Relaxed structures from a DFT study of interstitial H in amorphous In-Ga-Zn oxide (In:Ga:Zn = 4:2:3)

They can include metastable forms and reference structures, such as a clean host or a free molecule. Learned potentials proposed many of the starting structures, and made any amorphous part.

A periodic cell (Ga16HIn32O96Zn24, charge +1), relaxed in r2SCAN:
169
Lattice="13.0016 0 0 0 13.0016 0 0 0 13.0016" pbc="T T T"
O 8.573 1.015 0.081
O 7.879 8.671 0.229
In 5.215 1.937 0.264
Zn 10.002 4.431 0.407
In 7.562 10.712 0.356
O 9.716 6.297 0.575
O 1.451 12.569 0.632
O 12.353 1.718 0.807
O 3.296 2.441 0.801
O 4.554 7.905 0.853
O 11.165 11.926 0.943
O 5.739 4.997 1
Ga 2.216 3.889 1.052
Ga 4.27 9.703 1.198
O 2.888 5.541 1.278
O 12.598 7.206 1.273
Zn 1.498 6.928 1.423
O 5.728 10.748 1.522
Zn 12.696 12.925 1.466
O 10.63 9.396 1.554
Ga 4.513 6.254 1.659
O 6.06 1.002 1.824
In 8.885 7.74 1.883
In 8.096 0.995 2.095
Ga 12.511 2.993 2.105
O 11.014 4.084 2.058
O 8.204 11.746 2.085
O 2.866 10.32 2.196
Zn 5.084 12.445 2.318
Ga 11.958 8.406 2.449
Zn 2.059 12.053 2.402
O 8.253 3.096 2.528
O 1.135 3.702 2.512
Zn 10.015 11.143 2.479
In 6.748 4.494 2.882
O 7.568 6.473 2.879
O 3.401 0.157 3.133
O 2.211 7.466 3.199
Zn 11.105 5.629 3.325
O 9.708 0.802 3.384
O 4.896 6.153 3.442
O 10.623 7.499 3.39
O 8.538 9.27 3.4
O 0.31 12.359 3.381
O 0.039 9.463 3.489
Zn 2.028 9.289 3.566
Zn 3.843 1.955 3.814
In 10.013 2.888 3.776
In 7.164 10.757 3.845
O 12.242 2.407 3.88
O 5.303 3.176 3.882
O 5.63 12.097 4.16
O 12.785 5.651 4.309
O 10.652 11.087 4.339
Ga 12.48 10.98 4.36
In 6.49 7.204 4.51
Zn 0.495 0.94 4.579
In 0.813 3.902 4.673
O 9.941 4.784 4.651
In 3.249 6.573 4.692
O 5.999 9.229 4.661
O 2.068 2.254 4.779
In 9.789 8.707 4.958
O 6.959 4.83 5.075
In 3.658 12.193 5.073
O 2.849 10.185 5.192
In 9.906 12.94 5.313
O 7.965 12.006 5.495
O 4.459 1.114 5.637
Ga 5.989 3.291 5.595
Zn 6.341 0.187 5.694
O 9.981 2.103 5.794
O 2.235 5.152 5.762
Ga 8.629 5.263 5.791
O 8.361 7.167 5.797
O 12.065 0.366 6.04
In 12.826 6.74 5.975
O 4.798 7.236 5.981
O 1.81 12.931 6.063
O 12.902 10.659 6.172
O 11.339 8.102 6.258
In 4.787 9.469 6.326
O 6.944 1.915 6.484
O 1.465 7.909 6.47
O 12.907 3.309 6.623
In 2.772 1.712 6.72
Ga 11.595 2.088 6.732
Ga 1.753 9.746 6.656
O 9.335 9.768 6.775
O 4.943 11.605 6.788
O 5.023 3.66 7.123
Ga 0.414 12.301 7.128
Zn 3.411 4.649 7.165
O 8.63 4.382 7.376
Zn 8.455 11.383 7.372
In 8.736 2.257 7.55
O 9.407 0.061 7.557
In 8.236 8.181 7.685
In 11.466 9.575 7.723
Zn 5.399 6.972 7.839
O 6.233 8.987 7.811
O 3.268 9.169 7.829
O 12.917 6.019 7.966
O 2.335 3.181 8.139
O 1.461 10.952 8.059
O 10.725 2.279 8.45
Ga 4.8 12.458 8.39
O 3.764 0.963 8.515
In 0.525 4.098 8.492
O 3.79 6.133 8.46
In 1.851 7.305 8.538
O 12.957 0.284 8.6
O 7.112 6.667 8.555
In 5.671 2.359 8.663
O 6.323 0.327 8.972
O 9.905 8.261 9
O 12.828 8.477 9.1
O 11.006 11.048 9.129
In 10.883 0.199 9.159
In 8.077 5.087 9.344
Ga 2.619 10.27 9.339
O 7.968 10.662 9.329
In 11.44 6.809 9.377
O 7.628 2.951 9.451
O 4.413 11.085 9.627
O 10.076 5.338 9.675
In 6.082 9.787 9.722
Zn 2.854 2.144 9.851
O 1.825 5.442 9.905
Zn 10.755 3.608 10.012
Ga 3.649 5.068 10.021
O 4.37 3.374 10.054
Zn 7.648 12.491 10.099
O 12.634 3.538 10.216
O 2.343 8.605 10.209
Zn 0.722 12.798 10.306
In 9.761 9.89 10.359
O 9.178 0.556 10.488
O 1.986 11.432 10.745
O 1.675 1.393 11.116
O 5.669 8.4 11.101
O 11.916 0.47 11.162
O 12.377 6.569 11.246
In 0.343 8.518 11.264
In 8.274 2.313 11.442
O 7.368 5.687 11.357
O 4.416 5.785 11.525
Zn 3.887 11.694 11.464
O 6.637 11.63 11.649
Zn 0.984 5.559 11.692
O 10.986 8.798 11.694
In 3.71 7.89 11.831
In 12.895 2.33 11.852
O 10.068 3.28 11.875
Zn 7.171 7.48 11.965
H 5.99 12.282 11.998
O 6.422 3.065 12.091
Ga 5.941 4.866 12.16
O 9.507 11.007 12.154
O 4.388 0.29 12.284
In 10.244 0.052 12.379
O 1.767 7.32 12.449
O 3.533 10.053 12.506
O 0.937 3.969 12.726
O 0.037 10.033 12.652
Zn 1.713 10.858 12.733
Zn 2.549 0.91 12.812
Zn 11.239 7.038 12.758
Ga 11.197 10.195 12.981

A periodic cell (Ga16HIn32O96Zn24, charge +1), relaxed in HSE06:
169
Lattice="13.0016 0 0 0 13.0016 0 0 0 13.0016" pbc="T T T"
O 8.62 1.046 0.085
In 5.205 1.931 0.262
O 7.863 8.674 0.254
Zn 9.976 4.441 0.431
In 7.546 10.705 0.376
O 9.723 6.314 0.596
O 1.463 12.566 0.633
O 12.395 1.741 0.806
O 3.297 2.451 0.792
O 4.541 7.907 0.841
O 11.17 11.934 0.917
O 5.763 5.014 0.993
Ga 2.211 3.893 1.055
Ga 4.254 9.705 1.192
O 2.895 5.54 1.277
O 12.617 7.248 1.275
Zn 1.514 6.941 1.423
Zn 12.702 12.932 1.448
O 5.71 10.744 1.509
Ga 4.522 6.252 1.635
O 10.641 9.411 1.556
O 6.079 0.988 1.79
In 8.88 7.742 1.892
In 8.102 1.011 2.077
Ga 12.513 3.006 2.112
O 11.012 4.085 2.069
O 8.2 11.739 2.089
O 2.851 10.306 2.19
Zn 5.114 12.44 2.339
Zn 2.069 12.051 2.402
O 8.244 3.109 2.526
O 1.133 3.722 2.52
Ga 11.955 8.421 2.46
Zn 10.025 11.16 2.469
In 6.745 4.499 2.888
O 7.576 6.474 2.894
O 3.418 0.134 3.154
O 2.222 7.461 3.218
O 9.677 0.827 3.389
Zn 11.106 5.625 3.36
O 4.917 6.154 3.415
O 10.628 7.501 3.39
O 8.553 9.261 3.422
O 0.318 12.363 3.378
O 0.032 9.47 3.505
Zn 2.025 9.285 3.575
Zn 3.833 1.946 3.836
In 10.004 2.892 3.773
O 12.239 2.419 3.878
O 5.302 3.168 3.882
In 7.199 10.758 3.878
O 5.649 12.079 4.175
O 10.665 11.142 4.326
O 12.774 5.642 4.367
Ga 12.483 10.993 4.367
In 6.494 7.214 4.498
Zn 0.483 0.94 4.58
In 0.81 3.899 4.687
O 9.917 4.772 4.652
In 3.28 6.53 4.657
O 6.025 9.231 4.674
O 2.051 2.248 4.797
In 9.78 8.661 4.971
O 6.947 4.821 5.072
In 3.673 12.186 5.085
O 2.857 10.183 5.202
In 9.909 12.956 5.304
O 7.989 12.003 5.498
O 4.453 1.103 5.645
Ga 5.991 3.277 5.592
Zn 6.354 0.179 5.697
O 2.272 5.133 5.732
O 9.985 2.101 5.79
Ga 8.609 5.246 5.792
O 8.358 7.148 5.803
O 4.8 7.235 5.948
O 12.077 0.381 6.039
In 12.828 6.748 6.009
O 1.826 12.916 6.084
O 12.896 10.664 6.178
O 11.341 8.103 6.265
In 4.796 9.465 6.317
O 6.96 1.909 6.463
O 1.444 7.918 6.531
O 12.89 3.321 6.635
In 2.772 1.692 6.722
Ga 11.59 2.089 6.736
Ga 1.772 9.745 6.67
O 9.328 9.737 6.772
O 4.954 11.6 6.794
O 5.024 3.633 7.121
Ga 0.414 12.293 7.126
Zn 3.408 4.626 7.169
O 8.605 4.363 7.371
Zn 8.492 11.371 7.373
O 9.417 0.063 7.547
In 8.736 2.253 7.54
In 8.239 8.157 7.685
In 11.46 9.568 7.726
Zn 5.402 6.943 7.801
O 6.244 8.96 7.787
O 3.296 9.186 7.825
O 12.924 6.019 7.987
O 2.314 3.167 8.123
O 1.454 10.935 8.065
O 10.714 2.271 8.447
Ga 4.807 12.463 8.388
O 3.764 0.959 8.51
In 0.517 4.096 8.495
O 3.788 6.123 8.45
O 7.112 6.643 8.535
O 12.93 0.247 8.602
In 1.85 7.293 8.553
In 5.672 2.364 8.67
O 6.317 0.342 8.973
O 9.887 8.257 9.009
O 12.796 8.478 9.115
O 10.96 11.042 9.106
In 10.868 0.199 9.157
In 8.081 5.082 9.342
Ga 2.627 10.275 9.337
O 7.942 10.648 9.35
In 11.432 6.817 9.391
O 7.619 2.957 9.454
O 10.082 5.336 9.612
O 4.434 11.082 9.62
In 6.065 9.754 9.674
Zn 2.855 2.142 9.838
O 1.835 5.442 9.9
O 4.365 3.379 10.035
Zn 10.752 3.615 10.019
Ga 3.658 5.075 10.019
Zn 7.622 12.479 10.117
O 12.632 3.53 10.213
O 2.336 8.604 10.191
Zn 0.717 12.8 10.305
In 9.753 9.888 10.356
O 9.161 0.552 10.486
O 2.011 11.448 10.733
O 1.669 1.398 11.11
O 5.657 8.418 11.092
O 11.898 0.49 11.16
O 7.359 5.699 11.345
O 12.37 6.578 11.25
In 0.338 8.511 11.254
In 8.267 2.312 11.44
O 4.427 5.789 11.517
Zn 3.923 11.681 11.464
Zn 0.983 5.566 11.684
O 10.961 8.798 11.695
O 6.644 11.676 11.706
In 12.91 2.335 11.85
In 3.706 7.898 11.827
O 10.01 3.335 11.859
Zn 7.151 7.494 11.97
O 6.413 3.057 12.098
O 9.504 11.001 12.147
H 6.005 12.326 12.058
Ga 5.951 4.863 12.155
O 4.384 0.296 12.283
In 10.232 0.031 12.356
O 1.772 7.329 12.433
O 3.523 10.049 12.501
O 0.023 10.051 12.587
O 0.947 3.973 12.72
Zn 1.703 10.868 12.707
Zn 2.55 0.912 12.802
Zn 11.245 7.063 12.779
Ga 11.191 10.194 12.971

A periodic cell (Ga16HIn32O96Zn24, charge -1), relaxed in r2SCAN:
169
Lattice="13.0016 0 0 0 13.0016 0 0 0 13.0016" pbc="T T T"
O 8.607 1.088 0.139
In 5.18 1.815 0.314
Zn 9.988 4.55 0.378
In 7.541 10.423 0.497
O 9.674 6.417 0.57
O 1.436 12.601 0.668
O 12.373 1.766 0.826
O 3.273 2.433 0.844
O 4.551 7.917 0.861
O 11.168 11.99 1.008
Ga 2.233 3.905 1.075
O 5.777 5.024 1.057
O 2.91 5.558 1.315
Ga 4.204 9.69 1.266
O 12.573 7.168 1.355
Zn 1.484 6.919 1.492
Zn 12.7 12.973 1.51
O 10.657 9.452 1.567
O 5.652 10.74 1.598
Ga 4.534 6.276 1.694
O 6.03 1 1.938
In 8.787 7.878 1.857
O 10.998 4.139 2.028
In 8.083 0.979 2.133
Ga 12.51 3.067 2.096
O 8.16 11.76 2.145
O 2.811 10.295 2.261
Zn 2.055 12.046 2.409
Zn 5.081 12.416 2.406
O 1.121 3.792 2.526
Ga 11.939 8.438 2.471
Zn 10 11.19 2.491
O 8.233 3.08 2.608
In 6.768 4.519 2.918
O 7.58 6.522 2.932
O 3.387 0.145 3.179
Zn 11.1 5.677 3.304
O 2.179 7.461 3.277
O 9.728 0.811 3.398
O 10.581 7.527 3.379
O 0.322 12.367 3.42
O 4.889 6.242 3.489
O 8.55 9.304 3.487
Zn 1.992 9.288 3.649
O 0.015 9.454 3.563
Zn 3.849 1.956 3.809
In 10.033 2.892 3.784
O 12.247 2.447 3.863
O 5.277 3.219 3.905
In 7.194 10.792 3.926
O 5.603 12.064 4.249
O 12.753 5.654 4.352
Ga 12.487 10.997 4.41
O 10.665 11.123 4.357
Zn 0.498 0.966 4.591
O 9.937 4.801 4.622
In 6.496 7.226 4.585
In 0.817 3.93 4.694
O 2.069 2.285 4.779
In 3.267 6.65 4.788
O 6.067 9.257 4.793
In 9.807 8.688 4.995
O 6.946 4.838 5.095
In 3.637 12.205 5.134
O 2.886 10.187 5.247
In 9.936 12.95 5.323
O 7.971 12.053 5.538
O 4.455 1.145 5.638
Ga 5.979 3.281 5.614
Zn 6.304 0.166 5.772
O 10.016 2.12 5.809
O 2.255 5.168 5.791
Ga 8.634 5.257 5.767
O 8.371 7.146 5.881
O 12.094 0.383 6.032
In 12.887 6.78 5.989
O 4.831 7.266 6.082
O 1.811 12.98 6.076
O 11.401 8.137 6.241
O 12.931 10.676 6.224
In 4.849 9.526 6.443
O 6.929 1.897 6.508
O 1.544 7.919 6.481
In 2.785 1.753 6.731
O 12.922 3.302 6.658
Ga 1.82 9.758 6.732
Ga 11.614 2.069 6.789
O 9.339 9.783 6.766
O 4.947 11.657 6.877
O 5.028 3.644 7.15
Zn 3.446 4.683 7.197
Ga 0.445 12.312 7.159
O 8.606 4.303 7.305
Zn 8.437 11.411 7.4
O 9.469 0.068 7.534
In 8.742 2.173 7.548
In 8.255 8.214 7.739
In 11.459 9.591 7.744
O 3.301 9.158 7.915
O 12.985 6.038 7.976
Zn 5.33 7.177 8.041
O 6.281 9.011 7.954
O 1.603 11.039 8.056
O 2.36 3.205 8.166
O 3.764 0.97 8.519
O 10.718 2.267 8.488
In 0.553 4.113 8.518
O 3.805 6.123 8.521
Ga 4.782 12.436 8.534
O 12.915 0.308 8.594
In 1.869 7.334 8.598
In 5.668 2.325 8.69
O 7.124 6.664 8.704
O 10.008 8.272 8.917
O 6.3 0.323 9.107
O 12.864 8.495 9.084
In 10.842 0.167 9.208
In 8.139 4.948 9.232
O 8.028 10.809 9.229
O 11.023 11.038 9.179
O 7.651 2.864 9.424
In 11.488 6.824 9.381
O 10.121 5.329 9.537
Ga 2.654 10.322 9.461
O 4.413 11.091 9.764
Zn 2.876 2.114 9.882
Zn 10.761 3.611 10.016
O 1.843 5.447 9.966
In 6.249 9.866 9.953
O 4.383 3.355 10.086
Ga 3.659 5.049 10.079
O 12.636 3.591 10.24
O 2.277 8.626 10.269
Zn 7.575 12.443 10.319
Zn 0.659 12.799 10.306
In 9.709 9.846 10.379
O 9.127 0.553 10.539
O 5.231 8.195 10.591
Zn 6.744 7.062 10.696
O 1.741 11.34 10.743
O 7.994 8.596 10.992
O 1.62 1.413 11.091
O 11.876 0.526 11.181
O 7.335 5.358 11.216
O 12.373 6.594 11.267
In 0.323 8.611 11.293
In 8.262 2.331 11.468
O 4.437 5.721 11.603
O 6.604 11.247 11.646
Zn 0.964 5.591 11.73
O 11.091 8.843 11.704
Zn 4.657 11.587 11.806
In 12.884 2.362 11.865
O 10.029 3.372 11.864
In 3.629 7.889 11.871
H 8.053 8.588 11.968
O 9.637 11.024 12.149
O 4.26 0.359 12.216
O 6.404 2.968 12.195
Ga 5.931 4.759 12.231
In 10.222 0.052 12.415
O 1.724 7.332 12.521
O 3.588 10.094 12.538
Zn 1.772 10.959 12.647
Zn 2.491 0.916 12.778
O 0.947 3.989 12.751
Zn 11.253 7.117 12.791
O 0.11 10.025 12.829
Ga 11.26 10.264 12.999

A periodic cell (Ga16HIn32O96Zn24, charge -1), relaxed in HSE06:
169
Lattice="13.0016 0 0 0 13.0016 0 0 0 13.0016" pbc="T T T"
O 8.633 1.092 0.133
In 5.178 1.815 0.323
Zn 9.955 4.551 0.407
In 7.494 10.4 0.535
O 9.669 6.429 0.59
O 1.445 12.601 0.67
O 12.401 1.785 0.824
O 3.28 2.447 0.831
O 4.527 7.921 0.858
O 11.167 12 0.989
Ga 2.229 3.907 1.082
O 5.793 5.034 1.052
O 2.913 5.555 1.327
Ga 4.173 9.693 1.255
O 12.59 7.207 1.355
Zn 1.497 6.933 1.494
Zn 12.702 12.976 1.496
O 10.665 9.461 1.556
O 5.612 10.751 1.559
Ga 4.541 6.275 1.672
O 6.05 1.001 1.925
In 8.778 7.886 1.859
O 11.001 4.144 2.039
In 8.091 0.993 2.113
Ga 12.51 3.073 2.104
O 8.144 11.756 2.159
O 2.789 10.287 2.258
Zn 2.063 12.053 2.412
Zn 5.115 12.418 2.428
O 1.124 3.789 2.537
Ga 11.933 8.453 2.476
Zn 9.998 11.193 2.473
O 8.232 3.104 2.587
In 6.767 4.525 2.922
O 7.578 6.534 2.941
O 3.406 0.127 3.2
Zn 11.106 5.676 3.335
O 2.188 7.463 3.299
O 9.693 0.848 3.406
O 10.588 7.529 3.378
O 0.328 12.378 3.418
O 4.908 6.244 3.465
O 8.57 9.301 3.505
O 0.004 9.472 3.565
Zn 1.982 9.289 3.659
Zn 3.842 1.95 3.836
In 10.022 2.906 3.783
O 12.239 2.461 3.864
O 5.28 3.213 3.909
In 7.24 10.797 3.975
O 10.671 11.189 4.335
O 5.621 12.04 4.264
O 12.75 5.646 4.401
Ga 12.48 11.016 4.41
Zn 0.486 0.969 4.596
O 9.918 4.799 4.628
In 6.496 7.237 4.576
In 0.815 3.925 4.707
O 2.054 2.278 4.804
In 3.296 6.61 4.755
O 6.105 9.261 4.826
In 9.792 8.631 5.008
O 6.941 4.83 5.089
In 3.65 12.195 5.143
O 2.89 10.186 5.255
In 9.939 12.975 5.313
O 7.993 12.062 5.549
O 4.449 1.131 5.646
Ga 5.982 3.273 5.615
Zn 6.311 0.161 5.778
O 10.014 2.128 5.808
O 2.288 5.154 5.765
Ga 8.617 5.244 5.773
O 8.361 7.131 5.893
O 12.099 0.402 6.032
In 12.886 6.779 6.021
O 4.833 7.266 6.053
O 1.826 12.961 6.098
O 11.4 8.131 6.241
O 12.912 10.685 6.221
O 6.941 1.896 6.497
O 1.515 7.924 6.541
In 4.867 9.528 6.453
In 2.785 1.728 6.737
O 12.903 3.316 6.667
Ga 1.842 9.751 6.742
Ga 11.605 2.075 6.792
O 9.331 9.752 6.754
O 4.955 11.655 6.884
O 5.028 3.624 7.149
Zn 3.443 4.666 7.205
Ga 0.44 12.299 7.154
O 8.583 4.295 7.309
Zn 8.483 11.402 7.405
O 9.48 0.08 7.528
In 8.742 2.176 7.545
In 8.248 8.206 7.744
In 11.457 9.574 7.741
O 3.324 9.174 7.907
O 12.98 6.029 7.994
Zn 5.337 7.153 8.009
O 6.284 8.992 7.963
O 2.338 3.191 8.148
O 1.575 11.009 8.062
O 3.769 0.968 8.518
O 10.711 2.264 8.487
In 0.543 4.107 8.52
O 3.801 6.122 8.515
Ga 4.791 12.439 8.536
O 12.896 0.281 8.589
In 1.857 7.327 8.613
In 5.67 2.329 8.693
O 7.127 6.65 8.701
O 9.999 8.262 8.911
O 6.294 0.337 9.115
O 12.835 8.479 9.1
O 10.988 11.03 9.14
In 10.836 0.165 9.203
In 8.144 4.943 9.236
O 8.02 10.798 9.226
O 7.647 2.867 9.423
In 11.474 6.819 9.396
O 10.125 5.317 9.503
Ga 2.659 10.329 9.457
O 4.429 11.088 9.754
Zn 2.878 2.118 9.867
Zn 10.761 3.609 10.034
O 1.851 5.447 9.957
In 6.25 9.859 9.954
O 4.379 3.364 10.062
Ga 3.667 5.059 10.076
O 12.638 3.577 10.24
O 2.263 8.632 10.252
Zn 7.575 12.429 10.313
Zn 0.66 12.815 10.299
In 9.711 9.837 10.368
O 9.12 0.556 10.535
O 5.239 8.205 10.62
Zn 6.754 7.067 10.691
O 1.789 11.388 10.726
O 7.999 8.598 10.988
O 1.629 1.425 11.093
O 11.869 0.551 11.174
O 7.325 5.353 11.204
O 12.363 6.585 11.272
In 0.309 8.587 11.286
In 8.253 2.325 11.466
O 4.444 5.717 11.6
O 6.61 11.224 11.649
Zn 0.966 5.591 11.72
O 11.077 8.826 11.698
Zn 4.664 11.577 11.806
In 12.907 2.365 11.867
O 9.974 3.408 11.858
In 3.624 7.904 11.863
H 8.051 8.613 11.958
O 9.685 11.034 12.103
O 6.396 2.959 12.198
Ga 5.935 4.754 12.227
O 4.277 0.345 12.253
In 10.224 0.046 12.395
O 1.732 7.333 12.504
O 3.569 10.087 12.528
Zn 1.76 10.972 12.62
Zn 2.505 0.913 12.775
O 0.955 3.993 12.753
Zn 11.25 7.13 12.809
O 0.095 10.042 12.755
Ga 11.253 10.262 12.977

A periodic cell (Ga16HIn32O96Zn24, charge -1), relaxed in r2SCAN:
169
Lattice="13.0016 0 0 0 13.0016 0 0 0 13.0016" pbc="T T T"
Ga 11.241 10.224 0.01
O 8.482 0.973 0.067
In 5.168 1.875 0.224
O 7.818 8.679 0.264
In 7.535 10.746 0.278
Zn 9.98 4.486 0.351
O 9.746 6.356 0.516
O 1.398 12.567 0.579
O 12.316 1.72 0.766
O 3.244 2.398 0.789
O 4.639 7.808 0.755
Ga 2.204 3.877 1.018
O 5.75 4.973 1.02
O 5.522 11.057 1.03
O 11.104 11.938 0.965
O 2.879 5.516 1.34
O 12.573 7.118 1.344
Zn 1.507 6.951 1.415
Ga 4.339 9.587 1.435
Zn 12.671 12.909 1.428
O 10.604 9.367 1.528
Ga 4.519 6.237 1.664
O 5.992 1.08 1.891
In 8.879 7.752 1.866
O 10.981 4.088 2.014
O 2.641 10.322 1.967
In 8.037 0.998 2.095
Ga 12.472 2.985 2.073
O 8.113 11.725 2.092
Zn 5.106 12.433 2.324
Ga 11.96 8.417 2.432
Zn 2.032 12.097 2.362
O 8.227 3.108 2.518
O 1.086 3.712 2.462
Zn 9.93 11.066 2.494
In 6.742 4.514 2.897
O 7.569 6.504 2.918
H 4.926 9.251 2.904
O 3.4 0.128 3.129
O 2.187 7.514 3.192
Zn 11.117 5.636 3.276
O 9.651 0.831 3.377
O 10.611 7.495 3.369
O 8.615 9.331 3.375
O 0.292 12.383 3.376
O 4.893 6.169 3.464
Zn 1.997 9.358 3.488
O 12.991 9.466 3.527
Zn 3.873 1.939 3.737
In 9.986 2.908 3.751
O 12.223 2.413 3.854
O 5.296 3.2 3.88
In 7.236 10.746 3.981
O 5.595 11.959 4.143
O 12.768 5.653 4.298
O 10.647 11.169 4.333
Ga 12.468 11.008 4.374
Zn 0.499 0.959 4.577
In 0.817 3.918 4.632
O 9.921 4.803 4.612
In 6.482 7.19 4.576
O 2.097 2.292 4.731
In 3.23 6.658 4.698
In 9.768 8.626 4.969
O 6.962 4.822 5.117
O 6.419 9.214 5.121
In 3.631 12.17 5.071
O 2.864 10.17 5.161
In 9.918 12.982 5.306
O 7.951 12.08 5.527
O 4.486 1.079 5.552
Ga 5.97 3.281 5.593
O 2.214 5.194 5.732
Zn 6.281 0.144 5.76
O 9.967 2.137 5.779
Ga 8.65 5.253 5.819
O 8.401 7.139 5.829
O 12.079 0.417 6.049
In 12.844 6.74 5.966
O 4.776 7.279 6
O 1.803 12.99 6.021
O 11.362 8.107 6.237
O 12.917 10.695 6.195
O 1.479 7.916 6.439
In 4.829 9.493 6.419
O 6.912 1.922 6.528
O 12.871 3.374 6.596
In 2.841 1.759 6.661
Ga 11.582 2.13 6.72
Ga 1.802 9.753 6.67
O 9.34 9.777 6.732
O 4.932 11.633 6.82
O 4.891 3.546 7.061
Zn 3.367 4.668 7.146
Ga 0.459 12.331 7.146
O 8.709 4.369 7.397
Zn 8.476 11.405 7.386
O 9.431 0.092 7.528
In 8.727 2.253 7.556
In 8.172 8.25 7.691
In 11.456 9.598 7.688
O 3.258 9.136 7.836
O 12.92 6.044 7.971
Zn 5.349 7.055 7.964
O 6.161 8.966 7.996
O 1.629 11.052 8.008
O 2.29 3.167 8.107
O 10.721 2.297 8.449
O 7.127 6.593 8.41
O 3.746 0.953 8.453
In 0.504 4.106 8.496
O 3.784 6.087 8.466
In 1.848 7.292 8.524
Ga 4.721 12.403 8.487
O 12.952 0.247 8.638
In 5.644 2.313 8.645
O 6.283 0.286 8.982
O 9.888 8.288 8.985
O 12.844 8.542 9.045
O 11.008 11.077 9.096
In 10.869 0.218 9.152
O 8.015 10.66 9.216
O 7.591 2.965 9.432
In 8.09 5.109 9.355
In 11.456 6.882 9.392
Ga 2.597 10.255 9.433
O 10.09 5.394 9.713
O 4.293 11.086 9.721
Zn 2.808 2.056 9.808
O 1.801 5.402 9.895
In 6.072 9.873 9.877
O 4.319 3.303 10.019
Zn 10.724 3.638 10.018
Ga 3.617 5.005 10.024
O 12.595 3.519 10.205
O 2.389 8.495 10.182
Zn 7.57 12.433 10.158
In 9.753 9.942 10.331
Zn 0.608 12.595 10.366
O 9.112 0.538 10.47
O 1.434 10.936 10.786
O 1.602 1.262 11.027
O 5.646 8.225 10.963
O 11.849 0.456 11.167
O 12.432 6.695 11.228
In 0.41 8.739 11.236
In 8.212 2.29 11.416
O 7.348 5.677 11.367
O 4.366 5.687 11.544
O 6.595 11.284 11.45
O 11.07 8.921 11.634
Zn 1.001 5.641 11.701
In 12.922 2.299 11.815
In 3.723 7.88 11.836
O 9.982 3.291 11.854
Zn 7.094 7.483 12.004
O 4.303 0.373 12.12
O 6.388 3.047 12.095
Zn 4.709 11.529 12.122
Ga 5.921 4.846 12.172
O 9.485 11.017 12.152
In 10.188 0.053 12.38
O 1.764 7.353 12.477
O 3.607 9.965 12.539
O 0.973 3.97 12.646
Zn 2.523 0.84 12.72
Zn 11.312 7.113 12.751
Zn 1.82 10.735 12.873
O 0.074 9.894 12.992
